Relaxed crystal structures

Mo2Cu3Ga8 (I-43d), relaxed in r2SCAN:
{"group": "I-43d", "cell": {"a": 11.902}, "sites": [["Mo", "16c", 0.0207, 0.0207, 0.0207], ["Cu", "24d", 0.0194, 0, 0.25], ["Ga", "16c", 0.1449, 0.1449, 0.1449], ["Ga", "48e", 0.1099, 0.378, 0.8779]]}

CuMo3Te4 (P-1), relaxed in r2SCAN:
{"group": "P-1", "cell": {"a": 7.245, "b": 7.3, "c": 7.248, "alpha": 91.97, "beta": 96.47, "gamma": 97.64}, "sites": [["Mo", "2i", 0.2507, 0.4059, 0.542], ["Mo", "2i", 0.5331, 0.2558, 0.4168], ["Mo", "2i", 0.4118, 0.5457, 0.2497], ["Te", "2i", 0.385, 0.1042, 0.7331], ["Te", "2i", 0.7144, 0.3926, 0.1282], ["Te", "2i", 0.1252, 0.7144, 0.3672], ["Te", "2i", 0.1825, 0.205, 0.2067], ["Cu", "2i", 0.0641, 0.0889, 0.8608]]}

GaMo3Te3 (P63/m), relaxed in r2SCAN:
{"group": "P6_3/m", "cell": {"a": 9.353, "c": 4.593}, "sites": [["Mo", "6h", 0.178, 0.1408, 0.25], ["Te", "6h", 0.0797, 0.3819, 0.25], ["Ga", "2d", "2/3", "1/3", 0.25]]}

Mo2Ni3Ga8 (I-43d), relaxed in r2SCAN:
{"group": "I-43d", "cell": {"a": 11.745}, "sites": [["Mo", "16c", 0.012, 0.012, 0.012], ["Ni", "24d", -0.0067, 0, 0.25], ["Ga", "16c", 0.1358, 0.1358, 0.1358], ["Ga", "48e", 0.1216, 0.3845, 0.8744]]}

Ta6Cu4Ga3 (Pnma), relaxed in r2SCAN:
{"group": "Pnma", "cell": {"a": 9.527, "b": 4.986, "c": 16.284}, "sites": [["Ta", "4c", 0.0554, 0.25, 0.1511], ["Ta", "4c", 0.3047, 0.25, 0.3966], ["Ta", "4c", 0.5192, 0.25, 0.5407], ["Ta", "4c", 0.6204, 0.25, 0.7035], ["Ta", "4c", 0.0229, 0.25, 0.4492], ["Ta", "4c", 0.8424, 0.25, 0.2931], ["Ga", "4c", 0.0726, 0.25, 0.6229], ["Ga", "4c", 0.3308, 0.25, 0.6744], ["Ga", "4c", 0.8151, 0.25, 0.5755], ["Cu", "8d", 0.109, 0.0089, 0.2977], ["Cu", "8d", 0.2547, -0.0034, 0.5468]]}

TaCuGa (Cmcm), relaxed in r2SCAN:
{"group": "Cmcm", "cell": {"a": 4.909, "b": 8.628, "c": 8.032}, "sites": [["Ta", "8f", 0, 0.3318, 0.0668], ["Ga", "4a", 0, 0, 0], ["Ga", "4c", 0, 0.8152, 0.25], ["Cu", "8g", 0.255, 0.0784, 0.25]]}

Ta6Cu4Ga3 (P212121), relaxed in r2SCAN:
{"group": "P2_12_12_1", "cell": {"a": 9.463, "b": 4.981, "c": 16.408}, "sites": [["Ta", "4a", 0.0571, 0.2405, 0.3996], ["Ta", "4a", 0.3065, 0.2571, 0.6475], ["Ta", "4a", 0.5208, 0.2553, 0.791], ["Ta", "4a", 0.6153, 0.2515, 0.9539], ["Ta", "4a", 0.0241, 0.2516, 0.6983], ["Ta", "4a", 0.8416, 0.252, 0.5431], ["Cu", "4a", 0.0724, 0.2461, 0.8764], ["Cu", "4a", 0.3243, 0.2488, 0.9236], ["Ga", "4a", 0.8228, 0.266, 0.8273], ["Cu", "4a", 0.1096, 0.0085, 0.5459], ["Ga", "4a", 0.1089, 0.4928, 0.5442], ["Cu", "4a", 0.2517, -0.0019, 0.797], ["Ga", "4a", 0.2488, 0.4987, 0.8001]]}

Nb6Cu4Ga3 (P212121), relaxed in r2SCAN:
{"group": "P2_12_12_1", "cell": {"a": 9.444, "b": 5.01, "c": 16.486}, "sites": [["Nb", "4a", 0.0535, 0.2401, 0.3986], ["Nb", "4a", 0.3081, 0.2579, 0.6463], ["Nb", "4a", 0.5207, 0.2576, 0.7907], ["Nb", "4a", 0.6177, 0.2517, 0.9551], ["Nb", "4a", 0.0242, 0.2517, 0.6982], ["Nb", "4a", 0.8389, 0.2534, 0.5453], ["Cu", "4a", 0.0725, 0.2473, 0.8756], ["Cu", "4a", 0.3254, 0.2495, 0.9227], ["Ga", "4a", 0.8223, 0.2666, 0.8275], ["Cu", "4a", 0.1081, 0.0075, 0.5454], ["Ga", "4a", 0.1072, 0.4926, 0.5436], ["Cu", "4a", 0.2522, 0.0001, 0.7966], ["Ga", "4a", 0.2496, 0.4999, 0.7995]]}

Nb6Cu5Ga2 (P212121), relaxed in r2SCAN:
{"group": "P2_12_12_1", "cell": {"a": 9.368, "b": 5.005, "c": 16.397}, "sites": [["Nb", "4a", 0.055, 0.2394, 0.4002], ["Nb", "4a", 0.3087, 0.2449, 0.6475], ["Nb", "4a", 0.5244, 0.2565, 0.7903], ["Nb", "4a", 0.6123, 0.25, 0.9551], ["Nb", "4a", 0.0247, 0.2445, 0.6983], ["Nb", "4a", 0.8423, 0.2549, 0.5434], ["Cu", "4a", 0.0696, 0.2498, 0.8745], ["Cu", "4a", 0.3212, 0.2518, 0.9221], ["Cu", "4a", 0.8189, 0.2511, 0.8284], ["Cu", "4a", 0.1122, 0.0065, 0.5464], ["Ga", "4a", 0.1123, 0.498, 0.5471], ["Cu", "4a", 0.2497, -0.0013, 0.7957], ["Ga", "4a", 0.2471, 0.5034, 0.7964]]}

Nb6Cu4Ga3 (P212121), relaxed in PBEsol:
{"group": "P2_12_12_1", "cell": {"a": 9.38, "b": 4.977, "c": 16.385}, "sites": [["Nb", "4a", 0.0534, 0.2399, 0.3985], ["Nb", "4a", 0.3081, 0.2579, 0.6464], ["Nb", "4a", 0.5206, 0.2575, 0.7906], ["Nb", "4a", 0.6175, 0.2514, 0.9551], ["Nb", "4a", 0.0242, 0.2514, 0.6982], ["Nb", "4a", 0.8386, 0.2538, 0.5453], ["Cu", "4a", 0.0722, 0.2468, 0.8756], ["Cu", "4a", 0.3257, 0.2492, 0.9226], ["Ga", "4a", 0.822, 0.2667, 0.8275], ["Cu", "4a", 0.108, 0.0077, 0.5453], ["Ga", "4a", 0.1073, 0.4919, 0.5434], ["Cu", "4a", 0.2524, -0.0002, 0.7965], ["Ga", "4a", 0.2498, 0.4999, 0.7995]]}

Nb6Cu4Ga3 (C2/m), relaxed in r2SCAN:
{"group": "C2/m", "cell": {"a": 8.664, "b": 4.974, "c": 9.533, "beta": 108.46}, "sites": [["Nb", "4i", 0.1667, 0, 0.4955], ["Nb", "4i", 0.3493, 0, 0.0519], ["Nb", "4i", 0.4551, 0, 0.3649], ["Ga", "2a", 0, 0, 0], ["Ga", "4i", 0.099, 0, 0.7721], ["Cu", "8j", 0.8432, 0.2525, 0.7727]]}
